Relaxed structures: HfSi3 on amorphous Al2O3

The learned potential PET-MAD made the oxide and the electrode by melting and quenching. DFT then relaxed the atoms toward forces of 0.1 eV/Å.

A periodic stack of oxide and electrode (Al58Hf19O87Si56), relaxed in r2SCAN:
220
Lattice="10.5 0 0 0 10.5 0 0 0 27.5421" pbc="T T T"
Al 10.095 3.424 0.404
O 2.104 6.011 0.428
O 7.106 5.781 0.55
Al 0.456 6.433 0.628
O 1.403 3.324 1.043
O 4.455 1.75 1.062
O 4.3 4.655 1.114
O 9.302 1.964 1.168
O 6.896 0.266 1.303
O 6.703 3.249 1.284
O 10.052 5.034 1.3
O 2.719 9.627 1.259
Al 5.114 10.443 1.345
Al 10.164 0.424 1.558
Al 7.475 9.055 1.65
Al 7.612 1.806 1.677
O 5.694 8.684 1.837
Al 5.039 3.211 1.92
Al 2.995 5.598 1.866
O 0.483 7.73 1.885
O 1.095 1.112 2.236
Al 7.184 5.949 2.324
Al 2.043 8.415 2.348
O 9.149 9.67 2.326
O 8.004 7.514 2.523
O 3.3 7.227 2.573
Al 2.672 0.44 2.778
Al 1.565 2.958 2.765
O 4.449 0.119 3.037
Al 9.765 4.782 3.041
O 8.04 4.62 3.146
Al 4.934 7.706 3.107
Al 9.617 7.966 3.128
O 2.305 4.722 3.253
O 5.71 6.124 3.272
O 7.661 1.874 3.395
O 2.872 2.074 3.552
O 0.046 3.333 3.636
O 5.522 3.474 3.602
O 1.831 9.57 3.674
O 9.964 6.271 3.826
Al 7.321 3.43 4.292
O 4.942 8.617 4.63
Al 5.11 4.847 4.715
Al 5.152 10.393 4.667
Al 8.187 0.975 4.834
O 10.117 8.417 4.818
O 9.954 0.633 4.854
Al 2.539 5.204 5.068
Al 0.656 9.81 5.057
O 6.774 0.11 5.175
Al 10.343 2.385 5.184
O 3.997 6.241 5.181
Al 3.041 2.267 5.322
O 8.597 2.667 5.479
O 3.692 3.881 5.479
Al 10.282 6.736 5.505
O 6.67 4.561 5.554
O 3.941 0.74 5.737
O 1.403 2.421 5.863
O 1.252 5.954 5.859
Al 4.811 7.552 6.031
O 1.603 9.824 6.447
O 9.026 6.303 6.661
O 6.221 6.918 6.704
Al 7.355 5.639 6.801
Al 3.127 10.251 7.047
O 4.091 8.656 7.251
Si 8.221 3.851 8.721
Si 9.828 9.04 8.662
Hf 9.278 6.472 8.806
Si 6.079 2.906 8.934
Si 4.605 8.481 8.892
Si 4.104 4.207 9.129
Si 6.859 7.686 9.307
Si 3.426 0.508 9.372
Si 8.584 0.313 9.566
Si 1.105 10.316 9.656
Si 2.4 2.684 10.059
Si 0.85 5.13 10.141
Si 4.123 6.422 10.058
Hf 6.042 10.297 10.325
Si 0.505 7.864 10.448
Hf 6.505 5.267 10.651
Hf 10.228 2.128 10.834
Si 9.187 4.659 10.794
Si 7.452 2.148 10.972
Hf 2.995 8.716 11.185
Hf 4.766 2.482 11.37
Si 5.601 7.752 11.499
Hf 8.409 7.929 11.549
Si 2.401 6.021 11.757
Si 8.659 0.066 11.905
Si 1.217 0.081 12.013
Si 2.594 3.352 12.549
Si 4.54 4.98 12.486
Si 4.429 0.105 12.571
Si 8.114 5.218 12.791
Si 6.617 3.349 12.905
Si 0.252 8.572 12.882
Si 6.589 9.635 12.853
Hf 0.271 4.35 13.169
Si 8.902 2.097 13.368
Si 0.866 1.76 13.478
Si 4.159 8.323 13.537
Si 2.097 7.2 13.772
Hf 6.505 7.106 14.036
Si 9.227 6.904 14.059
Si 3.534 1.746 14.238
Hf 8.621 9.606 14.48
Hf 1.859 10.002 14.72
Si 5.061 4.835 14.797
Hf 7.763 4.076 15.179
Hf 5.337 10.212 15.168
Si 0.602 5.959 15.301
Si 1.805 3.653 15.365
Si 7.461 1.338 15.534
Si 5.396 2.568 15.671
Hf 10.106 1.765 15.803
Hf 3.994 7.529 16.021
Si 6.346 6.017 16.457
Si 6.759 8.523 16.565
Si 10.084 9.592 16.623
Si 2.098 1.447 16.669
Si 9.965 4.29 16.694
Si 3.494 4.821 16.677
Hf 8.999 6.932 16.723
Si 1.287 7.883 16.757
Si 3.464 9.98 17.306
Si 6.631 0.322 17.566
Si 8.159 2.272 17.718
Si 4.961 3.185 17.898
Hf 1.712 3.686 18.21
Si 2.706 6.52 18.224
Si 5.222 6.732 18.413
Si 9.671 0.536 18.453
Hf 7.094 4.725 18.676
Si 7.478 7.795 18.748
Si 4.719 0.957 18.768
Si 9.896 5.188 18.854
Si 1.392 1.025 18.963
Si 2.447 9.351 19.341
Hf 0.328 7.642 19.445
O 2.349 3.889 20.233
O 7.067 4.913 20.737
O 3.607 9.165 20.659
Al 1.582 2.455 21.016
Al 8.87 4.333 20.997
O 9.491 8.109 21.044
Al 2.391 5.384 21.145
O 6.835 10.168 21.086
Al 5.019 10.478 21.106
O 1.258 6.793 21.175
Al 7.645 8.54 21.223
O 8.27 2.638 21.379
O 0.096 3.474 21.471
Al 5.831 5.838 21.615
O 0.554 1.021 21.705
O 4.085 5.545 21.689
Al 7.268 1.25 21.784
O 6.248 7.526 21.812
O 5.57 1.598 22.118
Al 10.303 7.061 22.214
Al 9.716 2 22.279
O 9.469 5.496 22.317
Al 3.392 8.569 22.361
O 2.752 1.83 22.474
O 8.622 0.689 22.843
O 4.576 9.837 22.801
O 1.917 4.861 22.875
O 1.868 9.276 22.904
Al 1.623 0.531 22.968
O 7.998 8.515 23.119
Al 0.22 4.413 23.171
Al 4.315 2.117 23.263
O 6.27 5.687 23.408
Al 3.511 5.356 23.536
O 3.491 7.24 23.497
O 4.585 3.781 23.727
Al 6.73 7.403 23.735
O 10.266 2.789 23.765
O 0.191 7.388 23.927
Al 8.471 9.921 24.037
O 7.551 3.154 24.423
Al 6.173 4.259 24.407
Al 5.281 10.061 24.424
Al 1.064 8.902 24.506
O 0.96 0.262 24.576
O 6.945 0.055 24.724
O 4.493 1.149 24.791
O 10.048 4.96 24.829
O 5.476 8.316 24.755
Al 9.558 6.593 25.155
O 9.624 9.211 25.181
Al 9.408 3.292 25.251
O 3.422 5.665 25.307
O 7.758 6.876 25.302
Al 3.917 7.42 25.33
Al 7.378 1.635 25.365
O 9.069 1.394 25.625
O 2.51 8.681 25.748
Al 0.246 0.914 26.078
O 5.901 4.676 26.098
O 0.44 2.784 26.397
O 3.612 3.223 26.536
O 6.355 2.178 26.613
Al 4.663 1.696 26.668
O 2.042 0.929 26.813
O 8.707 3.832 26.85
Al 4.229 5.054 26.781
O 4.905 6.933 26.831
O 10.135 7.189 26.785
Al 6.715 7.049 26.857
Al 9.358 8.822 26.868
Al 2.086 2.666 27.121
Al 2.876 9.897 27.057
O 4.595 10.341 27.054
Al 7.037 4.069 27.312
O 7.737 8.491 27.476
O 10.306 10.208 27.455

A periodic stack of oxide and electrode (Al58Hf19O87Si56), relaxed in r2SCAN:
220
Lattice="10.5 0 0 0 10.5 0 0 0 28.0822" pbc="T T T"
O 1.185 2.199 0.008
Al 2.673 6.102 0.227
O 6.005 3.561 0.32
O 8.807 4.728 0.364
Al 0.146 0.69 0.511
O 6.109 6.043 0.478
Al 5.587 1.886 0.613
O 3.276 4.364 0.607
O 3.814 1.538 0.677
Al 3.356 10.295 0.832
O 1.529 10.041 0.867
Al 2.633 2.81 1.029
O 0.922 6.14 0.959
Al 0.919 8.078 1.042
Al 7.146 4.742 1.092
Al 5.533 7.694 1.134
O 9.62 8.434 1.262
Al 9.977 5.386 1.541
O 3.87 6.906 1.49
O 4.794 9.601 1.635
O 10.059 1.328 2.04
O 6.014 1.576 2.29
O 8.801 6.364 2.434
O 6.508 7.805 2.591
O 7.935 9.941 2.587
O 2.204 2.559 2.746
O 0.087 4.239 2.722
O 1.748 7.973 2.653
Al 8.365 8.164 2.749
Al 6.152 10.302 2.693
O 7.235 4.296 2.775
Al 0.426 2.536 3.05
Al 3.143 6.807 3.123
Al 9.114 0.589 3.467
Al 6.521 2.877 3.627
O 2.545 5.222 3.672
Al 7.959 5.663 3.878
O 7.803 1.676 4.043
Al 0.943 8.544 4.083
Al 2.942 3.436 4.202
O 10.052 9.604 4.197
O 4.78 3.245 4.309
Al 0.692 5.143 4.277
O 5.761 9.73 4.289
Al 5.999 7.823 4.394
O 10.367 1.692 4.458
O 4.108 7.544 4.467
O 8.117 7.608 4.476
O 6.259 5.997 4.616
O 9.398 5.097 4.817
O 0.763 6.916 4.83
O 2.136 9.419 5.01
O 1.325 3.673 5.148
O 7.124 3.59 5.375
O 3.195 1.924 5.642
Al 7.868 1.921 5.843
Al 3.301 8.316 5.873
Al 5.804 10.075 6.028
Al 2.584 0.327 6.057
Al 0.428 2.349 6.101
Al 4.824 2.583 6.056
Al 6.342 5.023 6.054
Al 9.97 10.025 6.06
O 8.446 0.272 6.164
O 6.424 8.383 6.237
O 6.066 1.332 6.253
Al 8.059 7.669 6.28
Al 9.087 4.685 6.515
O 4.06 9.832 6.495
O 0.868 0.592 6.558
O 9.289 2.916 6.582
Al 0.655 7.124 6.636
O 9.761 8.307 6.66
O 7.771 5.913 6.769
O 5.235 4.063 7.039
O 2.28 7.517 6.995
O 10.486 5.598 7.254
Si 1.339 3.138 8.839
Si 0.18 5.231 8.98
Si 3.582 2.377 9.146
Hf 5.966 3.824 9.056
Si 8.416 10.358 9.261
Si 6.815 8.546 9.414
Si 8.66 4.079 9.547
Si 5.724 6.427 9.591
Si 2.994 0.113 9.891
Si 6.688 1.373 9.993
Si 0.185 7.261 10.244
Si 2.255 8.362 10.239
Si 5.299 10.066 10.327
Si 10.136 2.456 10.535
Hf 0.267 10.236 10.668
Si 7.372 5.518 11.043
Si 3.773 6.744 11.021
Si 8.685 8.312 10.969
Si 4.493 3.371 11.172
Si 8.492 0.921 11.637
Hf 2.135 2.188 11.574
Si 2.524 4.894 11.863
Hf 6.946 2.999 12.327
Si 0.293 3.966 12.357
Si 6.258 9.312 12.498
Hf 3.462 9.656 12.517
Si 1.021 8.441 12.561
Hf 9.792 6.41 12.733
Si 4.561 1.683 12.854
Si 5.05 7.256 12.947
Si 0.773 0.539 13.277
Si 7.181 5.522 13.344
Hf 8.891 9.434 13.447
Si 8.958 3.985 14.082
Si 3.225 4.185 14.053
Hf 2.481 6.777 14.145
Si 8.452 1.586 14.186
Si 6.758 8.155 14.743
Hf 2.693 1.699 14.821
Si 2.05 9.569 14.8
Hf 6.013 0.486 14.861
Si 5.216 3.102 14.909
Si 0.678 4.714 14.941
Si 4.366 8.655 14.963
Hf 5.245 5.918 15.294
Si 0.149 8.053 15.349
Hf 8.524 6.35 15.574
Hf 10.264 0.425 15.948
Si 8.361 9.149 16.144
Si 7.157 4.217 16.364
Si 3.849 10.429 16.515
Si 0.957 2.843 16.581
Si 2.786 5.465 16.578
Si 7.84 1.959 16.681
Hf 2.566 8.067 16.985
Si 3.451 3.202 17.159
Si 9.989 4.837 17.25
Hf 6.058 8.734 17.426
Si 5.675 1.083 17.612
Si 4.651 6.596 17.852
Hf 9.971 7.884 17.972
Si 5.924 4.675 18.294
Si 1.159 10.293 18.336
Si 1.361 6.016 18.509
Si 7.656 6.496 18.548
Si 9.317 10.49 18.526
Hf 9.991 2.638 18.887
Si 2.182 2.038 19.023
Si 7.3 2.164 19.096
Hf 3.651 10.116 19.259
Si 9.541 5.472 19.633
Hf 4.68 2.719 19.675
Si 7.954 8.795 19.7
Si 6.213 10.479 19.709
Si 2.403 4.415 19.897
Al 9.883 0.544 20.897
O 3.225 8.711 20.866
O 10.337 2.265 21.103
O 6.132 6.835 21.286
O 1.689 4.892 21.406
O 0.192 9.499 21.354
O 5.443 3.35 21.6
Al 4.54 7.676 21.649
Al 0.18 6 21.838
Al 5.619 5.134 21.883
Al 1.751 8.966 21.876
O 4.047 5.931 22.128
O 8.726 0.247 22.167
O 9.278 7.077 22.31
Al 7.506 6.96 22.438
Al 9.188 8.994 22.449
O 1.439 7.313 22.522
Al 0.262 2.925 22.699
Al 2.915 4.603 22.739
O 6.447 0.761 22.928
O 4.863 8.885 22.901
O 1.989 3.024 23.088
Al 5.515 2.256 23.175
O 10.316 4.662 23.159
O 6.82 5.468 23.221
O 7.544 8.511 23.243
O 2.09 10.071 23.271
Al 8.145 1.276 23.575
O 10.004 1.711 23.804
O 4.286 3.706 23.794
Al 6.402 9.714 23.781
O 4.144 1.139 23.91
O 7.097 2.856 23.979
O 10.056 9.321 23.984
Al 3.797 9.799 24.007
Al 1.951 7.097 24.197
O 2.624 5.508 24.293
Al 0.674 0.204 24.376
Al 2.982 2.332 24.386
Al 6.986 4.463 24.691
Al 10.184 5.233 24.816
O 2.96 8.334 24.947
O 0.389 6.842 25.033
O 7.825 0.261 25.052
O 5.327 9.631 25.199
O 1.623 1.454 25.268
Al 3.882 4.776 25.351
O 8.518 4.998 25.444
Al 10.105 8.411 25.476
O 5.646 4.662 25.875
O 3.021 3.319 25.958
O 0.858 9.609 26.019
O 0.271 4.131 26.158
Al 1.406 2.781 26.409
Al 2.394 8.9 26.519
Al 7.956 0.955 26.644
O 8.934 7.981 26.604
O 8.533 2.509 26.828
Al 9.102 4.058 26.846
O 3.722 5.872 26.836
Al 5.538 9.77 26.908
O 3.773 9.729 27.28
O 6.289 0.826 27.432
Al 5.032 4.91 27.636
O 9.126 0.068 27.747
O 1.997 7.739 27.729
O 6.594 8.705 27.964
Al 8.488 8.873 27.967

A periodic stack of oxide and electrode (Al58Hf19O87Si56), relaxed in r2SCAN:
220
Lattice="10.5 0 0 0 10.5 0 0 0 27.8349" pbc="T T T"
O 0.124 7.246 0.101
O 5.185 2.229 0.202
O 4.471 5.161 0.282
O 6.363 10.127 0.335
O 7.31 3.973 0.387
Al 6.214 8.428 0.463
O 0.863 1.453 0.588
Al 1.225 3.202 0.573
Al 5.637 3.882 0.726
O 7.894 7.867 0.842
Al 2.9 5.124 1.116
Al 6.207 1.079 1.181
O 0.812 9.45 1.177
O 4.862 7.939 1.399
Al 8.478 3.321 1.456
O 10.241 3.797 1.459
O 2.693 3.439 1.668
O 7.906 1.612 1.796
O 1.994 6.407 1.904
Al 0.698 7.749 1.85
Al 1.224 0.434 2.044
O 5.39 3.823 2.518
O 9.711 6.792 2.456
O 5.195 1.204 2.637
O 2.774 0.791 2.748
Al 8.107 7.538 2.676
Al 3.812 2.537 2.774
Al 9.998 5.064 2.812
O 8.346 4.347 2.924
O 6.608 6.528 2.881
Al 5.022 7.383 3.013
Al 8.607 0.542 3.051
O 8.06 9.325 3.145
O 10.399 0.678 3.187
Al 6.66 4.795 3.378
Al 4.209 0.021 3.496
O 3.958 6.112 3.644
Al 2.167 6.421 3.725
O 1.293 8.034 3.655
O 4.762 8.911 3.935
O 0.778 5.233 4.011
O 3.195 2.98 4.403
O 8.463 1.003 4.755
O 8.213 7.319 4.779
Al 10.371 0.633 5.034
Al 8.16 9.059 4.963
O 4.286 0.664 5.114
O 6.875 4.782 5.089
Al 0.837 8.593 5.292
O 9.812 9.46 5.278
O 2.398 6.404 5.525
O 0.334 2.193 5.629
Al 4.119 5.944 5.572
O 1.599 10.179 5.593
Al 4.402 2.46 5.707
Al 1.938 2.917 5.744
Al 5.269 8.876 5.743
Al 8.037 5.91 5.811
O 5.323 7.152 5.798
O 6.815 9.804 5.81
O 6.128 2.409 5.949
Al 0.732 5.654 5.869
O 9.521 4.981 6.031
Al 7.389 1.185 6.234
O 4.527 4.33 6.185
Al 3.084 0.208 6.387
O 0.292 7.346 6.499
Al 6.245 4.104 6.714
O 1.272 4.207 6.656
O 3.002 1.942 6.773
Al 9.988 3.378 6.829
O 4.08 9.377 6.955
O 8.51 2.355 7.098
O 7.255 5.56 7.365
Si 0.126 7.863 8.186
Si 9.717 9.948 8.446
Si 5.95 0.988 8.618
Si 3.045 5.624 8.934
Hf 4.554 9.254 9.036
Si 7.352 9.294 8.999
Hf 8.378 1.523 9.147
Si 7.224 5.799 9.055
Si 2.245 7.816 9.073
Si 6.25 3.363 9.264
Si 10.399 3.444 9.316
Si 5.075 6.629 9.507
Si 8.742 7.448 9.666
Si 0.426 0.964 9.928
Si 2.767 0.507 9.98
Si 8.359 4.14 10.344
Si 1.689 4.341 10.519
Si 6.467 0.062 10.807
Si 1.314 8.87 10.988
Si 3.067 2.571 11.143
Hf 9.285 9.633 11.284
Si 5.162 3.584 11.356
Hf 6.178 8.095 11.54
Hf 3.234 6.7 11.576
Si 3.705 9.484 11.777
Si 7.658 1.592 12.1
Hf 10.149 2.504 12.101
Si 5.733 5.648 12.321
Si 0.643 5.527 12.401
Hf 8.419 5.899 12.681
Si 2.167 2.138 13.218
Si 0.771 0.197 13.278
Si 5.994 2.779 13.421
Si 7.946 8.55 13.409
Hf 1.555 8.142 13.541
Si 8.761 0.255 13.712
Si 8.402 3.375 13.826
Si 4.469 7.977 13.787
Hf 5.9 10.41 13.79
Si 2.538 5.65 14.027
Si 0.842 3.888 14.231
Si 3.216 10.188 14.153
Si 4.06 1.957 14.546
Si 6.619 5.016 14.55
Si 9.527 7.358 14.661
Si 0.175 9.629 15.37
Si 5.269 6.674 15.734
Hf 9.349 1.794 15.796
Si 5.431 9.086 16.116
Hf 1.148 6.657 16.238
Si 2.366 8.985 16.233
Hf 8.118 9.229 16.157
Si 6.447 0.847 16.372
Si 3.486 5.287 16.422
Hf 8.506 5.696 16.518
Si 7.118 3.355 16.562
Si 0.294 4.131 16.567
Si 4.73 3.287 16.703
Hf 3.807 0.662 16.783
Si 6.66 7.444 17.687
Si 1.23 2.274 17.898
Hf 0.283 10.135 17.902
Hf 3.968 7.494 18.003
Si 9.736 7.574 18.039
Si 8.223 0.73 18.072
Hf 9.238 3.15 18.601
Si 6.992 4.8 18.61
Si 3.525 2.606 18.686
Si 4.565 4.816 18.691
Hf 5.906 9.903 18.671
Hf 1.826 4.806 18.764
Si 2.766 9.773 18.819
Si 1.403 7.706 19.032
Si 8.448 9.198 19.146
Si 9.713 5.662 19.433
O 8.972 2.796 20.729
O 4.199 7.555 20.671
O 5.616 10.262 20.777
Al 7.536 3.82 20.85
O 1.471 7.617 20.874
O 2.104 4.97 21.041
Al 2.949 6.506 21.25
Al 4.46 9.097 21.448
O 6.28 2.646 21.53
O 0.98 2.234 21.62
Al 1.325 9.146 21.701
O 2.881 10.024 21.697
O 0.046 10.344 21.733
Al 6.55 0.879 21.758
Al 9.77 1.644 21.822
Al 9.059 6.387 21.78
O 3.362 2.509 21.925
O 8.233 0.581 22.021
Al 2.299 1.118 22.131
Al 1.935 3.63 22.096
O 7.775 5.135 22.105
O 8.603 8.002 22.185
Al 4.836 3.237 22.415
O 5.002 4.951 22.444
Al 9.061 9.596 22.505
O 2.863 6.678 23.084
O 4.938 8.671 23.093
Al 6.498 5.096 23.326
O 10.171 6.095 23.256
O 5.867 0.715 23.368
O 1.118 8.657 23.424
O 9.797 2.336 23.561
Al 1.214 6.934 23.695
O 1.746 0.844 23.8
O 1.871 3.674 23.956
Al 4.361 7.153 24.019
O 4.627 3.005 24.205
O 7.026 3.59 24.2
O 6.178 6.572 24.241
O 9.462 9.913 24.233
Al 0.839 2.238 24.52
Al 5.308 9.832 24.494
Al 0.733 10.043 24.569
Al 6.036 1.962 24.681
Al 8.592 2.946 24.722
Al 9.741 5.808 25.01
Al 3.352 3.879 25.068
O 6.957 9.256 25.16
O 3.941 5.612 25.348
O 4.126 8.555 25.319
O 7.729 1.517 25.406
O 0.889 6.417 25.369
Al 7.001 7.517 25.443
O 9.509 4.189 25.499
Al 8.353 10.357 25.544
O 5.038 0.773 25.627
O 0.291 1.147 25.816
O 8.666 7.047 25.874
O 1.315 9.324 26.095
O 2.963 2.764 26.382
Al 2.983 9.014 26.616
Al 3.992 1.408 26.894
Al 4.423 6.433 26.867
O 5.963 7.307 26.866
Al 1.366 6.439 27.034
O 9.285 9.731 26.977
O 2.898 7.308 27.243
Al 0.51 0.028 27.261
Al 9.135 7.99 27.42
O 3.192 10.489 27.484
O 1.669 4.811 27.649

A periodic stack of oxide and electrode (Al58Hf19O87Si56), relaxed in r2SCAN:
220
Lattice="10.5 0 0 0 10.5 0 0 0 28.5844" pbc="T T T"
O 8.107 9.886 0.048
Al 3.919 1.53 0.139
O 4.736 3.117 0.078
Al 9.567 5.598 0.374
O 5.858 7.786 0.377
O 5.163 0.129 0.47
Al 10.01 9.9 0.537
O 9.005 3.873 0.635
O 1.399 9.915 0.593
Al 6.331 3.49 0.706
Al 2.473 5.947 0.696
Al 4.4 8.903 0.738
Al 6.86 0.262 0.926
O 10.014 1.108 0.943
O 7.263 1.998 0.907
O 8.379 6.668 0.907
O 0.735 5.532 0.972
Al 1.415 1.167 1.338
O 3.062 7.502 1.291
Al 6.795 6.678 1.519
O 5.96 5.044 1.625
Al 9.021 2.387 1.678
O 3.272 1.57 1.911
O 9.843 8.885 1.96
O 2.845 4.888 2.136
O 0.68 2.753 2.352
Al 1.085 4.491 2.475
O 4.327 9.26 2.513
O 7.093 9.946 2.526
Al 4.51 5.064 2.735
Al 8.36 8.721 2.946
Al 3.408 7.845 3.023
O 1.132 0.304 3.074
O 7.221 7.351 3.137
O 8.309 2.392 3.248
Al 0.534 9.165 3.287
Al 3.951 2.135 3.436
O 4.652 6.649 3.435
Al 5.597 9.903 3.611
O 5.417 1.165 3.828
O 4.842 3.689 3.75
O 0.168 4.943 3.825
Al 0.966 1.844 3.901
O 1.868 8.108 3.901
Al 7.138 1.749 4.35
O 9.557 8.82 4.295
O 2.494 2.625 4.405
Al 6.145 7.205 4.611
O 5.489 8.764 4.869
O 7.737 0.335 5.138
O 0.017 1.459 5.283
O 2.553 5.767 5.299
O 6.123 5.607 5.421
Al 5.439 3.978 5.485
Al 10.358 5.079 5.509
Al 1.804 7.289 5.614
O 6.803 2.882 5.697
Al 2.603 4.07 5.673
O 0.075 6.819 5.929
Al 9.363 8.113 5.899
Al 9.139 0.567 6.037
O 7.793 7.365 5.975
O 0.944 3.855 6.312
O 8.83 4.636 6.276
O 4.071 3.621 6.422
Al 7.483 5.757 6.587
O 2.034 8.592 6.74
O 9.883 9.605 6.761
Al 0.369 2.308 6.869
O 9.142 1.968 7.221
Al 7.852 3.196 7.159
O 1.444 1.06 7.467
Al 1.058 9.792 7.476
O 6.918 4.61 7.814
Si 2.3 5.671 8.88
Si 3.671 3.725 9.085
Si 7.167 8.459 9.225
Si 4.417 0.128 9.328
Si 6.506 1.574 9.327
Si 4.617 6.356 9.312
Hf 2.006 1.227 9.521
Si 1.036 3.838 9.63
Hf 6.372 4.264 9.802
Hf 2.555 8.269 9.834
Si 10.436 10.011 9.817
Si 8.087 10.434 10.037
Si 8.393 6.7 10.099
Si 0.017 7.745 10.134
Si 9.06 3.552 10.31
Si 5.142 8.589 10.365
Hf 4.491 2.115 11.205
Si 10.244 1.584 11.253
Hf 3.213 5.113 11.481
Si 5.675 6.241 11.671
Si 3.073 10.311 11.698
Si 0.249 4.723 11.83
Si 1.864 2.63 11.877
Si 1.515 7.056 11.979
Hf 7.601 1.689 12.116
Hf 7.282 8.448 12.103
Hf 8.092 5.191 12.348
Hf 0.518 9.503 12.494
Si 5.404 10.409 12.452
Si 5.668 3.981 12.697
Si 9.661 7.237 12.729
Hf 4.001 8.009 12.978
Hf 10.389 2.694 13.843
Si 2.597 5.862 13.864
Si 8.622 10.081 13.878
Si 2.269 0.774 13.976
Si 5.526 1.758 14.11
Hf 3.287 3.292 14.054
Si 7.646 3.406 14.283
Si 6.508 6.988 14.257
Si 9.48 5.289 14.559
Si 4.761 5.617 14.938
Si 0.312 8.157 14.974
Hf 6.269 9.659 15.016
Si 0.185 0.151 15.088
Si 3.523 9.622 15.201
Si 1.292 4.574 15.498
Hf 8.435 1.433 15.977
Hf 2.59 7.11 16.119
Si 4.999 3.46 16.162
Si 8.912 9.21 16.248
Si 9.786 3.635 16.445
Si 7.291 7.494 16.478
Hf 7.311 4.731 16.635
Si 1.613 9.478 16.725
Si 2.778 3.049 16.796
Hf 10.076 6.343 16.891
Si 4.646 10.162 17.293
Si 4.619 5.85 17.383
Si 6.351 2.115 17.661
Si 2.318 5.408 18.192
Hf 7.073 9.814 18.174
Si 3.336 1.314 18.303
Si 10.014 1.982 18.259
Si 1.216 0.424 18.568
Si 6.29 7.039 18.586
Si 0.163 4.325 18.705
Si 2.745 7.74 18.821
Si 9.293 8.281 18.802
Hf 4.349 3.682 19
Si 8.315 5.885 19.106
Si 7.011 3.728 19.319
Si 8.021 1.525 19.36
Si 4.823 8.793 19.403
Si 0.915 8.925 19.654
O 8.862 5.921 20.746
O 3.841 3.991 21.08
Al 10.134 4.568 21.111
Al 9.89 7.327 21.23
O 0.672 8.672 21.378
O 0.659 3.111 21.621
O 9.348 0.718 21.771
O 0.606 5.964 21.768
Al 2.451 3.003 21.876
O 2.784 1.324 21.958
O 6.485 5.903 22.03
Al 4.905 5.023 22.143
O 8.806 3.772 22.226
Al 9.791 2.245 22.376
O 8.678 8.152 22.37
O 3.839 6.41 22.695
Al 2.071 5.898 22.813
Al 9.082 9.887 22.81
Al 7.453 4.638 22.937
Al 7.258 7.214 22.942
Al 1.418 8.893 22.953
O 3.1 9.364 22.978
O 2.377 4.2 23.236
Al 3.612 0.638 23.289
O 5.851 3.897 23.299
Al 4.123 7.987 23.623
O 5.96 8.223 23.574
O 1.602 7.319 23.76
O 0.136 9.748 23.801
O 7.79 10.376 23.913
O 3.807 2.224 24.14
O 9.776 2.153 24.148
O 7.935 5.971 24.131
O 4.773 10.437 24.479
Al 6.34 9.692 24.566
Al 5.411 2.782 24.681
Al 2.935 3.778 24.922
O 10.43 5.121 25.047
Al 8.445 1.382 25.179
O 6.84 2.01 25.184
Al 10.44 3.36 25.318
O 2.601 5.536 25.354
Al 1.076 6.542 25.372
O 10.128 7.665 25.377
O 3.804 8.123 25.353
Al 0.006 9.447 25.575
O 1.597 2.779 25.703
Al 8.953 6.342 25.651
O 4.513 3.794 25.833
O 9.043 10.393 26.023
Al 4.256 9.77 26.228
O 1.513 10.202 26.246
O 6.044 9.274 26.341
O 9.167 2.723 26.414
Al 3.449 6.687 26.493
O 5.244 6.288 26.639
O 7.855 7.565 26.586
Al 2.123 1.364 26.697
O 3.832 0.922 26.857
O 1.753 7.303 26.936
Al 8.513 9.112 27.145
O 9.209 5.396 27.202
Al 6.189 7.63 27.158
Al 4.916 4.555 27.36
Al 8.422 3.836 27.501
O 10.246 8.917 27.611
O 6.728 4.2 27.696
O 3.575 8.929 27.73
Al 1.705 8.958 27.7
O 3.417 5.439 27.934
O 2.079 1.847 28.37
